Relaxed surfaces of CrFe7Mo12O48 (P1)

Miller indices refer to the conventional cell with roughly a = 12.8 Å, b = 9.2 Å, c = 9.4 Å, alpha = 89.9°, beta = 90.0°, gamma = 90.6°. A slab's termination, or an adsorbate's site, needn't be the most stable one. Unless it was free, the lattice is the bulk crystal's, which may come from another functional.

A (100) slab (CrFe7Mo12O48, net moment 2 μB), relaxed in r2SCAN+U with the first 36 atoms held:
68
Lattice="9.1893 0 0 0.0053 9.3816 0 0 0 27.2655" pbc="T T F"
Mo 4.743 7.029 9.062
Mo 4.231 2.347 9.269
O 7.675 0.694 9.403
O 1.84 5.368 9.599
O 2.948 1.373 9.976
O 5.464 5.764 10.056
O 3.745 8.049 10.093
O 5.232 3.032 10.557
O 8.339 5.622 10.649
Fe 6.751 4.394 10.691
Fe 2.165 9.072 10.714
Mo 0.876 5.773 11.019
Mo 8.095 1.128 11.055
O 0.6 0.748 11.328
O 7.891 2.871 11.277
O 1.268 7.437 11.448
O 7.089 0.206 12.183
O 1.293 4.681 12.333
O 3.066 0.031 12.425
O 6.366 4.921 12.552
O 3.072 2.787 13.323
O 3.674 5.451 13.452
O 5.576 7.575 13.499
Mo 3.463 1.121 13.749
Mo 5.373 5.83 13.703
Cr 2.159 4.373 14.047
O 5.184 0.965 14.135
Fe 6.751 9.084 14.06
O 8.263 7.715 14.174
O 0.618 3.328 14.633
O 8.043 1.08 14.652
O 1.323 6.004 14.738
O 2.485 0.7 15.15
O 5.824 5.383 15.341
Mo 0.079 7.02 15.454
Mo 8.778 2.333 15.656
O 7.569 4.626 6.084
O 1.855 9.089 6.274
O 7.566 1.886 6.821
O 1.148 6.421 7.026
O 8.32 8.612 7.001
Mo 8.084 3.557 7.279
Mo 0.861 8.189 7.301
O 0.7 3.716 7.479
Fe 6.908 0.312 7.708
Fe 2.139 4.963 7.777
O 3.735 6.275 7.829
O 5.226 1.304 8.249
O 3.49 3.583 8.23
O 5.948 8.039 8.248
O 7.238 3.958 8.797
O 1.26 8.608 8.989
O 3.041 3.946 15.751
O 6.292 8.658 15.965
O 7.582 3.362 16.46
O 8.268 6.011 16.502
O 0.859 8.251 16.47
O 0.561 1.554 16.903
Fe 2.171 0.274 16.965
Fe 6.598 4.999 17.03
O 3.627 8.425 17.266
Mo 3.454 3.512 17.432
Mo 5.43 8.25 17.473
O 3.146 1.749 17.712
O 5.194 3.905 17.72
O 5.928 6.569 17.92
O 2.486 4.42 18.476
O 5.948 9.302 18.683

A (100) slab with H2O added as an adsorbate (CrFe7H2Mo12O49, net moment 2 μB), relaxed in r2SCAN+U with the first 20 atoms held:
71
Lattice="9.1893 0 0 0.0053 9.3816 0 0 0 27.2655" pbc="T T F"
O 7.569 4.626 6.083
O 1.855 9.089 6.273
O 7.566 1.886 6.821
O 1.148 6.421 7.025
O 8.32 8.612 7.001
Mo 8.084 3.557 7.279
Mo 0.861 8.189 7.3
O 0.7 3.716 7.478
Fe 6.908 0.312 7.708
Fe 2.139 4.963 7.776
O 3.735 6.275 7.829
O 5.226 1.304 8.248
O 3.49 3.583 8.23
O 5.948 8.039 8.247
O 7.238 3.958 8.797
O 1.26 8.608 8.988
Mo 4.743 7.029 9.061
Mo 4.231 2.347 9.269
O 7.675 0.694 9.402
O 1.84 5.368 9.599
O 2.947 1.379 9.974
O 5.533 5.809 10.064
O 3.74 8.035 10.096
O 5.225 3.056 10.551
Fe 6.764 4.384 10.663
O 8.352 5.641 10.702
Fe 2.155 9.065 10.66
Mo 8.111 1.112 11.081
Mo 0.883 5.791 11.051
O 0.625 0.773 11.331
O 7.869 2.839 11.329
O 1.284 7.439 11.502
O 7.178 0.153 12.227
O 3.152 0.037 12.336
O 1.288 4.707 12.369
O 6.37 4.907 12.553
O 3.018 2.771 13.273
O 3.703 5.446 13.485
O 5.645 7.555 13.531
Mo 3.519 1.125 13.652
Mo 5.408 5.812 13.723
O 5.239 1.033 14.014
Cr 2.174 4.372 14.079
Fe 6.778 9.085 14.152
O 8.33 7.778 14.383
O 8.001 1.163 14.696
O 0.611 3.367 14.705
O 1.378 6.008 14.828
O 2.577 0.562 15.054
O 5.884 5.349 15.359
Mo 0.152 7.004 15.612
Mo 8.79 2.352 15.731
O 3.082 3.901 15.728
O 6.252 8.772 16.018
O 7.586 3.332 16.574
O 8.322 5.981 16.605
O 0.927 8.212 16.664
Fe 2.23 0.272 16.895
O 0.629 1.533 16.913
Fe 6.614 4.981 17.166
O 3.636 8.418 17.349
Mo 3.393 3.512 17.433
Mo 5.435 8.312 17.539
O 3.225 1.732 17.667
O 5.071 4.023 17.813
O 5.955 6.644 17.96
O 2.251 4.325 18.401
O 5.942 9.35 18.771
H 8.646 4.603 18.861
O 7.697 4.719 19.008
H 7.597 5.528 19.526

A (100) slab with H2O added as an adsorbate (CrFe7H2Mo12O49, net moment 2 μB), relaxed in r2SCAN+U with the first 20 atoms held:
71
Lattice="9.1893 0 0 0.0053 9.3816 0 0 0 27.2655" pbc="T T F"
O 5.948 9.302 6.083
O 2.486 4.42 6.29
O 5.928 6.569 6.846
O 5.194 3.905 7.046
O 3.146 1.749 7.054
Mo 3.454 3.512 7.334
Mo 5.43 8.25 7.293
O 3.627 8.425 7.5
Fe 6.598 4.999 7.735
Fe 2.171 0.274 7.801
O 0.561 1.554 7.863
O 7.582 3.362 8.306
O 8.268 6.011 8.264
O 0.859 8.251 8.295
O 6.292 8.658 8.801
O 3.041 3.946 9.015
Mo 8.778 2.333 9.11
Mo 0.079 7.02 9.312
O 5.824 5.383 9.425
O 2.485 0.7 9.616
O 1.309 5.992 10.028
O 7.985 1.117 10.111
O 0.623 3.305 10.148
O 8.257 7.729 10.581
O 5.184 1.008 10.665
Cr 2.151 4.358 10.697
Fe 6.737 9.076 10.668
Mo 3.468 1.133 11.037
Mo 5.33 5.842 11.082
O 3.623 5.502 11.28
O 5.567 7.576 11.302
O 3.051 2.782 11.503
O 6.191 4.939 12.323
O 3.117 9.37 12.314
O 1.218 4.684 12.391
O 7.183 0.234 12.537
O 1.201 7.449 13.197
O 0.726 0.884 13.32
O 7.881 2.962 13.306
Mo 8.204 1.253 13.555
Mo 0.777 5.807 13.658
O 8.239 5.717 13.989
Fe 2.159 9.013 14.01
Fe 6.72 4.428 14.212
O 5.305 3.006 14.458
O 3.657 7.714 14.512
O 3.219 1.102 14.809
O 5.508 5.738 15.028
O 1.682 5.345 15.125
O 7.842 0.914 15.251
Mo 4.279 2.211 15.656
O 1.284 8.682 15.708
Mo 4.713 7.154 15.784
O 6.072 8.255 15.939
O 7.476 3.914 15.961
O 3.271 3.354 16.526
O 5.288 1.287 16.802
Fe 7.067 0.33 16.879
Fe 2.106 4.921 16.927
O 3.915 5.816 17.133
O 3.813 8.16 17.265
Mo 0.921 8.242 17.408
H 4.097 9.073 17.397
O 8.314 8.428 17.536
Mo 8.134 3.508 17.565
O 0.734 3.784 17.553
O 1.36 6.517 17.746
O 7.745 1.784 17.931
H 3.752 6.435 17.867
O 1.591 9.335 18.507
O 7.413 4.501 18.724

A (100) slab with H2O added as an adsorbate (CrFe7H2Mo12O49, net moment 2 μB), relaxed in r2SCAN+U with the first 20 atoms held:
71
Lattice="9.1893 0 0 0.0053 9.3816 0 0 0 27.2655" pbc="T T F"
O 7.569 4.626 6.083
O 1.855 9.089 6.273
O 7.566 1.886 6.821
O 1.148 6.421 7.025
O 8.32 8.612 7.001
Mo 8.084 3.557 7.279
Mo 0.861 8.189 7.3
O 0.7 3.716 7.478
Fe 6.908 0.312 7.708
Fe 2.139 4.963 7.776
O 3.735 6.275 7.829
O 5.226 1.304 8.248
O 3.49 3.583 8.23
O 5.948 8.039 8.247
O 7.238 3.958 8.797
O 1.26 8.608 8.988
Mo 4.743 7.029 9.061
Mo 4.231 2.347 9.269
O 7.675 0.694 9.402
O 1.84 5.368 9.599
O 2.954 1.375 9.984
O 5.534 5.806 10.056
O 3.744 8.031 10.107
O 5.231 3.056 10.546
Fe 6.771 4.384 10.645
O 8.354 5.646 10.694
Fe 2.159 9.061 10.672
Mo 8.111 1.122 11.079
Mo 0.884 5.781 11.054
O 0.619 0.769 11.328
O 7.884 2.853 11.32
O 1.288 7.428 11.507
O 7.171 0.19 12.244
O 3.11 0.03 12.374
O 1.275 4.683 12.365
O 6.351 4.936 12.513
O 3.005 2.75 13.345
O 3.666 5.464 13.418
O 5.613 7.587 13.489
Mo 5.365 5.848 13.649
Mo 3.475 1.09 13.719
O 5.201 0.99 14.086
Cr 2.164 4.374 14.087
Fe 6.773 9.106 14.161
O 8.299 7.759 14.349
O 7.987 1.178 14.747
O 0.603 3.382 14.72
O 1.36 6.021 14.801
O 2.53 0.53 15.106
O 5.829 5.365 15.289
Mo 0.12 6.994 15.586
Mo 8.802 2.368 15.766
O 3.075 3.976 15.759
O 6.326 8.718 16.036
O 7.618 3.358 16.637
O 8.304 5.954 16.594
O 0.873 8.202 16.636
O 0.655 1.561 16.931
Fe 2.229 0.206 17.019
Fe 6.595 5.011 16.998
O 3.687 8.319 17.239
Mo 3.499 3.478 17.417
Mo 5.464 8.247 17.526
O 3.364 1.691 17.583
O 5.194 3.971 17.769
O 5.995 6.578 17.946
O 2.44 4.205 18.522
O 5.901 9.291 18.785
O 1.679 0.031 19.084
H 0.724 0.086 19.217
H 2.075 0.763 19.572

A (100) slab with H2O added as an adsorbate (CrFe7H2Mo12O49, net moment 2 μB), relaxed in r2SCAN+U with the first 20 atoms held:
71
Lattice="9.1893 0 0 0.0053 9.3816 0 0 0 27.2655" pbc="T T F"
O 5.948 9.302 6.083
O 2.486 4.42 6.29
O 5.928 6.569 6.846
O 5.194 3.905 7.046
O 3.146 1.749 7.054
Mo 3.454 3.512 7.334
Mo 5.43 8.25 7.293
O 3.627 8.425 7.5
Fe 6.598 4.999 7.735
Fe 2.171 0.274 7.801
O 0.561 1.554 7.863
O 7.582 3.362 8.306
O 8.268 6.011 8.264
O 0.859 8.251 8.295
O 6.292 8.658 8.801
O 3.041 3.946 9.015
Mo 8.778 2.333 9.11
Mo 0.079 7.02 9.312
O 5.824 5.383 9.425
O 2.485 0.7 9.616
O 1.348 6.014 9.99
O 7.968 1.127 10.116
O 0.62 3.323 10.136
O 8.267 7.734 10.589
O 5.135 0.962 10.736
Cr 2.156 4.378 10.683
Fe 6.723 9.074 10.662
Mo 3.414 1.123 11.079
Mo 5.37 5.816 11.096
O 3.669 5.453 11.315
O 5.575 7.553 11.305
O 3.013 2.784 11.501
O 1.199 4.799 12.318
O 6.303 4.927 12.304
O 2.98 0.041 12.392
O 7.108 0.198 12.547
O 0.583 0.718 13.491
O 7.791 2.831 13.578
Mo 8.07 1.096 13.71
O 1.461 7.325 13.737
Mo 0.905 5.646 13.815
O 8.362 5.589 14.144
Fe 6.733 4.456 14.231
Fe 2.194 9.138 14.215
O 5.122 3.276 14.455
O 3.931 8.302 14.743
O 2.911 1.531 14.821
O 5.645 6.015 14.847
O 1.841 4.738 15.019
O 7.612 0.547 15.335
Mo 4.162 2.422 15.672
Mo 4.718 7.156 15.823
O 1.453 8.927 16.032
O 7.192 3.996 16.098
O 5.191 1.287 16.535
O 3.467 6.318 16.724
O 3.461 3.52 16.887
O 0.63 6.286 16.896
O 5.785 8.055 16.932
Fe 1.996 4.826 16.975
Fe 6.861 0.301 17.072
O 0.61 3.552 17.395
Mo 0.752 8 17.385
Mo 8.008 3.521 17.609
O 8.323 8.644 17.792
O 7.438 1.856 18.023
O 7.549 4.58 18.845
O 1.773 8.022 18.763
O 2.348 5.313 19.007
H 2.253 6.287 19.112
H 3.247 5.099 19.281

A (100) slab with H2O added as an adsorbate (CrFe7H2Mo12O49, net moment 2 μB), relaxed in r2SCAN+U with the first 20 atoms held:
71
Lattice="9.1893 0 0 0.0053 9.3816 0 0 0 27.2655" pbc="T T F"
O 5.948 9.302 6.083
O 2.486 4.42 6.29
O 5.928 6.569 6.846
O 5.194 3.905 7.046
O 3.146 1.749 7.054
Mo 3.454 3.512 7.334
Mo 5.43 8.25 7.293
O 3.627 8.425 7.5
Fe 6.598 4.999 7.735
Fe 2.171 0.274 7.801
O 0.561 1.554 7.863
O 7.582 3.362 8.306
O 8.268 6.011 8.264
O 0.859 8.251 8.295
O 6.292 8.658 8.801
O 3.041 3.946 9.015
Mo 8.778 2.333 9.11
Mo 0.079 7.02 9.312
O 5.824 5.383 9.425
O 2.485 0.7 9.616
O 1.32 6.002 10.024
O 7.977 1.123 10.117
O 0.626 3.313 10.138
O 8.268 7.736 10.586
O 5.164 0.974 10.695
Cr 2.158 4.369 10.69
Fe 6.739 9.073 10.678
Mo 3.449 1.14 11.052
Mo 5.352 5.815 11.086
O 3.642 5.486 11.299
O 5.599 7.544 11.326
O 3.063 2.801 11.483
O 6.261 4.855 12.25
O 3.047 0.078 12.387
O 1.23 4.694 12.374
O 7.099 0.201 12.577
O 1.309 7.452 13.239
O 0.574 0.786 13.492
O 7.819 2.876 13.492
Mo 0.816 5.818 13.649
Mo 8.055 1.139 13.726
O 8.272 5.727 13.959
Fe 2.139 9.099 14.111
Fe 6.737 4.414 14.156
O 5.215 3.062 14.471
O 5.483 5.836 14.719
O 3.747 8.104 14.735
O 2.919 1.383 14.916
O 1.727 5.319 15.099
O 7.588 0.706 15.373
Mo 4.175 2.339 15.702
Mo 4.748 7.066 15.748
O 1.189 8.572 15.751
O 7.336 4.129 16.001
O 5.993 8.021 16.545
O 5.149 1.287 16.725
O 3.435 3.595 16.714
Fe 2.114 5.03 16.934
O 3.708 6.299 16.96
Fe 6.891 0.352 17.199
O 0.73 3.78 17.388
Mo 8.118 3.67 17.54
Mo 0.897 8.229 17.472
O 1.113 6.463 17.749
O 7.611 1.995 17.926
O 8.402 8.716 17.868
O 2.031 9.09 18.404
O 7.575 4.71 18.759
H 4.878 9.373 18.891
O 5.834 9.301 19.016
H 6.009 8.402 19.317

A (100) slab (CrFe7Mo12O48, net moment 2 μB), relaxed in r2SCAN+U with the first 20 atoms held:
68
Lattice="9.1893 0 0 0.0053 9.3816 0 0 0 27.2655" pbc="T T F"
O 5.948 9.302 6.083
O 2.486 4.42 6.29
O 5.928 6.569 6.846
O 5.194 3.905 7.046
O 3.146 1.749 7.054
Mo 3.454 3.512 7.334
Mo 5.43 8.25 7.293
O 3.627 8.425 7.5
Fe 6.598 4.999 7.735
Fe 2.171 0.274 7.801
O 0.561 1.554 7.863
O 7.582 3.362 8.306
O 8.268 6.011 8.264
O 0.859 8.251 8.295
O 6.292 8.658 8.801
O 3.041 3.946 9.015
Mo 8.778 2.333 9.11
Mo 0.079 7.02 9.312
O 5.824 5.383 9.425
O 2.485 0.7 9.616
O 1.318 6 10.023
O 7.978 1.122 10.113
O 0.624 3.311 10.142
O 8.261 7.732 10.583
O 5.165 0.985 10.689
Cr 2.155 4.367 10.691
Fe 6.734 9.075 10.663
Mo 3.45 1.138 11.054
Mo 5.343 5.832 11.083
O 3.636 5.492 11.292
O 5.574 7.564 11.308
O 3.057 2.797 11.486
O 6.237 4.912 12.29
O 3.067 0.071 12.393
O 1.231 4.697 12.375
O 7.13 0.21 12.545
O 1.328 7.449 13.267
O 0.613 0.822 13.443
O 7.814 2.897 13.439
Mo 8.094 1.171 13.661
Mo 0.825 5.812 13.663
O 8.282 5.731 13.974
Fe 2.157 9.1 14.129
Fe 6.737 4.442 14.185
O 5.194 3.132 14.464
O 3.751 8.08 14.77
O 2.953 1.38 14.917
O 5.58 5.898 14.878
O 1.719 5.28 15.109
O 7.633 0.722 15.314
Mo 4.185 2.368 15.702
O 1.188 8.61 15.754
Mo 4.727 7.093 15.857
O 7.381 4.033 15.987
O 5.207 1.348 16.712
O 3.419 3.593 16.724
O 5.872 8.121 16.729
Fe 2.073 5.006 16.959
O 3.653 6.285 16.998
Fe 6.924 0.382 17.059
O 0.727 3.728 17.438
Mo 0.828 8.212 17.461
Mo 8.113 3.611 17.561
O 1.038 6.438 17.706
O 8.319 8.689 17.803
O 7.584 1.938 17.972
O 1.892 9.066 18.458
O 7.543 4.675 18.737

A (100) slab with NH3 added as an adsorbate (CrFe7H3Mo12NO48, net moment 2 μB), relaxed in r2SCAN+U with the first 20 atoms held:
72
Lattice="9.1893 0 0 0.0053 9.3816 0 0 0 27.2655" pbc="T T F"
O 5.948 9.302 6.083
O 2.486 4.42 6.29
O 5.928 6.569 6.846
O 5.194 3.905 7.046
O 3.146 1.749 7.054
Mo 3.454 3.512 7.334
Mo 5.43 8.25 7.293
O 3.627 8.425 7.5
Fe 6.598 4.999 7.735
Fe 2.171 0.274 7.801
O 0.561 1.554 7.863
O 7.582 3.362 8.306
O 8.268 6.011 8.264
O 0.859 8.251 8.295
O 6.292 8.658 8.801
O 3.041 3.946 9.015
Mo 8.778 2.333 9.11
Mo 0.079 7.02 9.312
O 5.824 5.383 9.425
O 2.485 0.7 9.616
O 1.31 5.999 10.04
O 7.979 1.122 10.115
O 0.621 3.311 10.147
O 8.258 7.738 10.577
O 5.169 0.991 10.675
Cr 2.156 4.361 10.706
Fe 6.731 9.077 10.659
Mo 3.455 1.13 11.049
Mo 5.35 5.835 11.08
O 3.649 5.477 11.302
O 5.568 7.57 11.304
O 3.055 2.785 11.493
O 6.279 4.923 12.267
O 3.077 0.035 12.366
O 1.274 4.674 12.421
O 7.107 0.226 12.545
O 1.338 7.416 13.322
O 0.616 0.791 13.378
O 7.857 2.904 13.432
Mo 8.112 1.173 13.636
Mo 0.861 5.768 13.728
O 8.31 5.683 14.035
Fe 2.154 9.08 14.096
Fe 6.746 4.439 14.151
O 5.215 3.098 14.354
O 2.943 1.388 14.82
O 5.547 5.876 14.82
O 3.767 8.1 14.753
O 1.745 5.267 15.177
O 7.69 0.734 15.304
Mo 4.199 2.347 15.593
Mo 4.736 7.087 15.816
O 1.221 8.675 15.777
O 7.269 4.014 16.003
O 5.198 1.298 16.607
O 3.449 3.562 16.629
O 5.923 8.085 16.675
Fe 6.913 0.37 17.004
O 3.677 6.314 16.99
Fe 2.102 4.96 17.106
O 0.647 3.681 17.386
Mo 8.045 3.589 17.549
Mo 0.819 8.228 17.457
O 0.978 6.452 17.668
O 8.314 8.716 17.802
O 7.508 1.924 17.983
O 1.875 9.019 18.526
O 7.523 4.653 18.763
N 2.746 4.658 19.141
H 3.704 4.979 19.239
H 2.711 3.674 19.385
H 2.166 5.173 19.794

A (100) slab with NH3 added as an adsorbate (CrFe7H3Mo12NO48, net moment 2 μB), relaxed in r2SCAN+U with the first 20 atoms held:
72
Lattice="9.1893 0 0 0.0053 9.3816 0 0 0 27.2655" pbc="T T F"
O 7.569 4.626 6.083
O 1.855 9.089 6.273
O 7.566 1.886 6.821
O 1.148 6.421 7.025
O 8.32 8.612 7.001
Mo 8.084 3.557 7.279
Mo 0.861 8.189 7.3
O 0.7 3.716 7.478
Fe 6.908 0.312 7.708
Fe 2.139 4.963 7.776
O 3.735 6.275 7.829
O 5.226 1.304 8.248
O 3.49 3.583 8.23
O 5.948 8.039 8.247
O 7.238 3.958 8.797
O 1.26 8.608 8.988
Mo 4.743 7.029 9.061
Mo 4.231 2.347 9.269
O 7.675 0.694 9.402
O 1.84 5.368 9.599
O 2.946 1.379 9.973
O 5.534 5.809 10.062
O 3.74 8.034 10.097
O 5.224 3.055 10.551
Fe 6.765 4.383 10.667
O 8.355 5.637 10.705
Fe 2.155 9.065 10.661
Mo 8.11 1.107 11.081
Mo 0.885 5.79 11.053
O 0.624 0.771 11.332
O 7.864 2.833 11.334
O 1.284 7.44 11.503
O 7.173 0.137 12.218
O 3.154 0.043 12.336
O 1.293 4.708 12.371
O 6.37 4.905 12.552
O 3.03 2.776 13.274
O 3.702 5.445 13.495
O 5.639 7.557 13.535
Mo 3.524 1.128 13.653
Mo 5.41 5.81 13.727
O 5.246 1.033 14.015
Cr 2.177 4.369 14.084
Fe 6.772 9.075 14.141
O 8.313 7.741 14.396
O 8.033 1.123 14.66
O 0.614 3.355 14.693
O 1.372 5.997 14.841
O 2.577 0.571 15.054
O 5.887 5.348 15.358
Mo 0.145 6.988 15.626
Mo 8.784 2.332 15.701
O 3.078 3.904 15.744
O 6.25 8.782 16.022
O 7.545 3.293 16.508
O 8.327 5.966 16.635
O 0.916 8.212 16.661
Fe 2.214 0.28 16.888
O 0.611 1.534 16.916
Fe 6.625 4.967 17.189
O 3.624 8.423 17.336
Mo 3.391 3.507 17.446
Mo 5.421 8.312 17.531
O 3.205 1.728 17.683
O 5.075 3.994 17.841
O 5.923 6.64 17.939
O 2.264 4.326 18.427
O 5.926 9.342 18.777
H 8.703 4.543 18.851
N 7.7 4.57 19.013
H 7.414 3.677 19.399
H 7.506 5.293 19.697

A (100) slab with NH3 added as an adsorbate (CrFe7H3Mo12NO48, net moment 2 μB), relaxed in r2SCAN+U with the first 20 atoms held:
72
Lattice="9.1893 0 0 0.0053 9.3816 0 0 0 27.2655" pbc="T T F"
O 5.948 9.302 6.083
O 2.486 4.42 6.29
O 5.928 6.569 6.846
O 5.194 3.905 7.046
O 3.146 1.749 7.054
Mo 3.454 3.512 7.334
Mo 5.43 8.25 7.293
O 3.627 8.425 7.5
Fe 6.598 4.999 7.735
Fe 2.171 0.274 7.801
O 0.561 1.554 7.863
O 7.582 3.362 8.306
O 8.268 6.011 8.264
O 0.859 8.251 8.295
O 6.292 8.658 8.801
O 3.041 3.946 9.015
Mo 8.778 2.333 9.11
Mo 0.079 7.02 9.312
O 5.824 5.383 9.425
O 2.485 0.7 9.616
O 1.335 6.007 10.003
O 7.973 1.124 10.114
O 0.625 3.316 10.134
O 8.262 7.73 10.587
O 5.146 0.968 10.721
Cr 2.156 4.369 10.68
Fe 6.727 9.079 10.665
Mo 3.427 1.127 11.077
Mo 5.352 5.827 11.087
O 3.648 5.475 11.307
O 5.574 7.561 11.309
O 3.034 2.794 11.493
O 1.178 4.728 12.32
O 6.27 4.923 12.291
O 3.027 0.08 12.423
O 7.134 0.234 12.541
O 1.341 7.448 13.317
O 0.609 0.821 13.477
O 7.834 2.929 13.462
Mo 8.093 1.194 13.663
Mo 0.855 5.796 13.663
O 8.33 5.708 14.06
Fe 6.741 4.462 14.194
Fe 2.124 9.094 14.212
O 5.212 3.132 14.481
O 5.591 5.948 14.815
O 3.757 8.125 14.829
O 2.937 1.404 14.927
O 1.867 5.183 14.998
O 7.616 0.758 15.309
Mo 4.202 2.349 15.708
Mo 4.759 7.105 15.86
O 1.186 8.598 15.851
O 7.311 4.114 16.047
O 5.198 1.292 16.702
O 3.478 3.549 16.788
O 5.923 8.098 16.751
Fe 2.127 4.945 16.86
O 3.724 6.232 16.987
Fe 6.937 0.412 17.051
O 0.739 3.646 17.285
O 1.08 6.349 17.521
Mo 8.145 3.649 17.552
Mo 0.856 8.161 17.577
O 8.36 8.813 17.772
O 7.537 2.015 17.989
O 2.047 8.995 18.447
O 7.77 4.75 18.795
H 8.71 6.637 19.605
N 0.182 7.398 19.746
H 0.964 7.038 20.28
H 8.921 8.129 20.282

A (100) slab with NH3 added as an adsorbate (CrFe7H3Mo12NO48, net moment 2 μB), relaxed in r2SCAN+U with the first 20 atoms held:
72
Lattice="9.1893 0 0 0.0053 9.3816 0 0 0 27.2655" pbc="T T F"
O 7.569 4.626 6.083
O 1.855 9.089 6.273
O 7.566 1.886 6.821
O 1.148 6.421 7.025
O 8.32 8.612 7.001
Mo 8.084 3.557 7.279
Mo 0.861 8.189 7.3
O 0.7 3.716 7.478
Fe 6.908 0.312 7.708
Fe 2.139 4.963 7.776
O 3.735 6.275 7.829
O 5.226 1.304 8.248
O 3.49 3.583 8.23
O 5.948 8.039 8.247
O 7.238 3.958 8.797
O 1.26 8.608 8.988
Mo 4.743 7.029 9.061
Mo 4.231 2.347 9.269
O 7.675 0.694 9.402
O 1.84 5.368 9.599
O 2.947 1.378 9.974
O 5.535 5.809 10.062
O 3.74 8.034 10.098
O 5.224 3.056 10.552
Fe 6.764 4.383 10.665
O 8.355 5.636 10.707
Fe 2.155 9.066 10.66
Mo 8.11 1.108 11.081
Mo 0.886 5.79 11.053
O 0.625 0.772 11.33
O 7.863 2.833 11.334
O 1.283 7.441 11.501
O 7.177 0.138 12.219
O 3.149 0.043 12.339
O 1.297 4.711 12.371
O 6.366 4.903 12.553
O 3.033 2.779 13.273
O 3.702 5.449 13.499
O 5.64 7.556 13.527
Mo 3.525 1.131 13.652
Mo 5.411 5.811 13.727
O 5.246 1.033 14.009
Cr 2.178 4.372 14.083
Fe 6.773 9.073 14.143
O 8.309 7.742 14.398
O 8.029 1.127 14.665
O 0.616 3.356 14.687
O 1.37 5.997 14.844
O 2.581 0.581 15.057
O 5.893 5.354 15.358
Mo 0.144 6.992 15.629
Mo 8.785 2.337 15.7
O 3.077 3.903 15.74
O 6.243 8.782 16.018
O 7.554 3.307 16.505
O 8.331 5.975 16.649
O 0.918 8.221 16.657
Fe 2.215 0.283 16.891
O 0.611 1.541 16.914
Fe 6.629 4.98 17.188
O 3.624 8.432 17.347
Mo 3.397 3.51 17.443
Mo 5.422 8.318 17.534
O 3.202 1.734 17.687
O 5.084 3.989 17.826
O 5.917 6.644 17.942
O 2.284 4.339 18.429
O 5.936 9.349 18.775
H 8.679 4.567 18.888
N 7.672 4.548 19.023
H 7.411 3.625 19.353
H 7.433 5.225 19.739

A (100) slab with NH3 added as an adsorbate (CrFe7H3Mo12NO48, net moment 2 μB), relaxed in r2SCAN+U with the first 20 atoms held:
72
Lattice="9.1893 0 0 0.0053 9.3816 0 0 0 27.2655" pbc="T T F"
O 5.948 9.302 6.083
O 2.486 4.42 6.29
O 5.928 6.569 6.846
O 5.194 3.905 7.046
O 3.146 1.749 7.054
Mo 3.454 3.512 7.334
Mo 5.43 8.25 7.293
O 3.627 8.425 7.5
Fe 6.598 4.999 7.735
Fe 2.171 0.274 7.801
O 0.561 1.554 7.863
O 7.582 3.362 8.306
O 8.268 6.011 8.264
O 0.859 8.251 8.295
O 6.292 8.658 8.801
O 3.041 3.946 9.015
Mo 8.778 2.333 9.11
Mo 0.079 7.02 9.312
O 5.824 5.383 9.425
O 2.485 0.7 9.616
O 1.322 6.003 10.022
O 7.978 1.124 10.12
O 0.627 3.314 10.135
O 8.267 7.735 10.586
O 5.165 0.978 10.694
Cr 2.157 4.369 10.689
Fe 6.739 9.075 10.681
Mo 3.45 1.14 11.051
Mo 5.353 5.818 11.085
O 3.645 5.481 11.303
O 5.593 7.548 11.321
O 3.058 2.799 11.484
O 6.272 4.866 12.249
O 3.049 0.073 12.383
O 1.221 4.694 12.367
O 7.097 0.196 12.583
O 1.307 7.45 13.243
O 0.575 0.782 13.49
O 7.812 2.871 13.507
Mo 0.816 5.814 13.649
Mo 8.056 1.133 13.733
O 8.276 5.717 13.979
Fe 2.141 9.1 14.106
Fe 6.731 4.412 14.154
O 5.183 3.098 14.435
O 5.496 5.853 14.722
O 3.757 8.112 14.733
O 2.913 1.39 14.903
O 1.741 5.306 15.087
O 7.606 0.697 15.382
Mo 4.17 2.354 15.677
Mo 4.746 7.07 15.752
O 1.215 8.569 15.757
O 7.299 4.107 16.013
O 5.983 8.019 16.573
O 5.173 1.309 16.67
O 3.43 3.587 16.723
Fe 2.107 5.016 16.923
O 3.697 6.293 16.95
Fe 6.882 0.333 17.219
O 0.712 3.768 17.369
Mo 8.102 3.662 17.543
Mo 0.919 8.217 17.475
O 1.108 6.445 17.745
O 8.434 8.723 17.869
O 7.597 1.994 17.968
O 2.053 9.061 18.425
O 7.579 4.711 18.766
H 4.844 9.339 18.936
N 5.852 9.308 19.064
H 6.103 8.384 19.399
H 6.102 0.605 19.771
